Relaxed structures from a DFT study of one Pd atom on free-standing monolayer 1T-PtSe2 with two Se vacancies, one in each face and as close as they can be

They can include metastable forms and reference structures, such as a clean host or a free molecule. Learned potentials proposed many of the starting structures, and made any amorphous part.

A slab (PdPt16Se30), relaxed in r2SCAN+rVV10:
47
Lattice="14.737 0 0 -7.3685 12.7626 0 0 0 17" pbc="T T F"
Se 0.886 2.589 7.104
Se 4.653 2.689 7.132
Se -0.933 5.837 7.112
Se -2.783 9.039 7.112
Se 0.932 9.049 7.116
Se -4.686 12.239 7.104
Se 11.963 2.63 7.162
Se 8.297 2.658 7.195
Se 2.765 5.846 7.151
Se 10.121 5.846 7.178
Se 6.448 5.86 7.195
Se 8.257 9.049 7.162
Se 4.647 9.105 7.189
Se -0.926 12.238 7.151
Se 2.838 12.238 7.189
Pt 2.746 1.588 8.389
Pt 0.902 4.75 8.429
Pt -0.925 7.977 8.427
Pt -2.806 11.172 8.429
Pt 6.433 1.59 8.499
Pt 10.159 1.589 8.524
Pt 13.824 1.559 8.46
Pt 4.591 4.78 8.499
Pt 8.288 4.787 8.514
Pt 11.98 4.768 8.474
Pt 2.775 7.993 8.458
Pt 6.454 8.007 8.524
Pt 10.118 7.995 8.474
Pt 0.939 11.173 8.458
Pt 8.259 11.196 8.46
Pt 4.646 11.193 8.562
Se 4.531 0.521 9.773
Se 8.291 0.519 9.817
Se 12.055 0.532 9.831
Se -0.904 3.687 9.75
Se 2.715 3.667 9.773
Se 6.435 3.718 9.832
Se 10.144 3.726 9.835
Se -2.749 6.924 9.78
Se 0.903 6.907 9.762
Se 4.593 6.924 9.816
Se 8.296 6.926 9.834
Se -4.63 10.14 9.75
Se -0.937 10.095 9.762
Se 2.722 10.083 9.808
Se 6.486 10.178 9.832
Pd 0.954 0.553 9.896

A slab (PdPt16Se30), relaxed in r2SCAN+rVV10:
47
Lattice="14.737 0 0 -7.3685 12.7626 0 0 0 17" pbc="T T F"
Se 1.451 2.809 6.849
Se 11.544 2.775 6.95
Se -0.929 5.91 7.116
Pt -0.861 2.409 7.171
Se 2.871 5.9 7.237
Se 4.761 2.679 7.298
Se 6.482 5.864 7.343
Se 10.039 5.923 7.288
Se 0.928 9.044 7.301
Se -2.815 9.062 7.311
Se 8.281 2.622 7.372
Se 4.629 9.074 7.438
Se 8.239 9.085 7.435
Se 2.824 12.144 7.407
Se -4.76 12.179 7.41
Se -0.945 12.225 7.365
Pd 13.738 0.027 8.104
Pt 0.987 4.793 8.393
Pt 11.93 4.8 8.441
Pt 2.832 1.591 8.521
Pt 10.166 1.557 8.636
Pt 4.631 4.774 8.631
Pt 2.757 7.948 8.646
Pt -0.94 7.969 8.569
Pt 6.447 1.569 8.721
Pt 8.295 4.777 8.666
Pt 6.449 7.977 8.74
Pt 10.101 8.002 8.68
Pt 0.911 11.133 8.677
Pt -2.818 11.154 8.671
Pt 8.222 11.122 8.848
Pt 4.55 11.077 8.883
Se -0.892 3.467 9.312
Se 2.723 3.699 9.839
Se 12.133 0.526 9.856
Se 10.2 3.72 9.904
Se 0.86 6.821 9.867
Se -2.737 6.854 9.885
Se 4.51 0.516 9.996
Se 8.33 0.487 10.03
Se 6.454 3.715 10.017
Se 4.583 6.875 9.995
Se 8.301 6.886 10.03
Se -0.956 10.056 9.974
Se 2.619 9.984 10.078
Se -4.554 10.078 10.077
Se 6.435 10.065 10.151

A slab (PdPt16Se30), relaxed in r2SCAN+rVV10:
47
Lattice="14.737 0 0 -7.3685 12.7626 0 0 0 17" pbc="T T F"
Se 1.401 2.81 6.867
Se 11.481 2.785 6.918
Pt -0.927 2.419 7.031
Se -0.935 5.884 7.137
Se 2.873 5.894 7.28
Se 10.022 5.885 7.329
Se -2.812 9.022 7.314
Se 0.938 9.035 7.299
Se 4.729 2.647 7.35
Se 8.217 2.604 7.419
Se 6.458 5.831 7.391
Se 8.262 9.003 7.427
Se 4.664 9.069 7.421
Se -4.776 12.182 7.361
Se -0.948 12.213 7.401
Se 2.842 12.164 7.38
Pt 0.99 4.786 8.414
Pt 11.916 4.763 8.452
Pt 2.692 1.552 8.551
Pt 10.163 1.557 8.637
Pt -0.928 7.957 8.58
Pt 4.602 4.743 8.687
Pt 8.271 4.751 8.712
Pt 10.126 7.944 8.708
Pt 2.78 7.962 8.654
Pt -2.848 11.137 8.656
Pt 0.93 11.13 8.673
Pt 6.427 1.538 8.782
Pt 6.457 7.972 8.766
Pt 4.627 11.14 8.809
Pt 8.216 11.125 8.776
Pd -0.222 0.733 9.049
Se -0.856 3.351 9.236
Se 12.209 0.517 9.846
Se 2.68 3.67 9.879
Se 10.191 3.692 9.926
Se -2.705 6.811 9.905
Se 0.88 6.827 9.877
Se 4.437 0.49 9.998
Se 4.583 6.876 10.022
Se 2.722 10.049 10.011
Se -4.651 10.095 9.987
Se -0.953 10.062 9.966
Se 8.356 0.466 10.054
Se 6.428 3.688 10.064
Se 8.301 6.867 10.064
Se 6.451 10.096 10.133
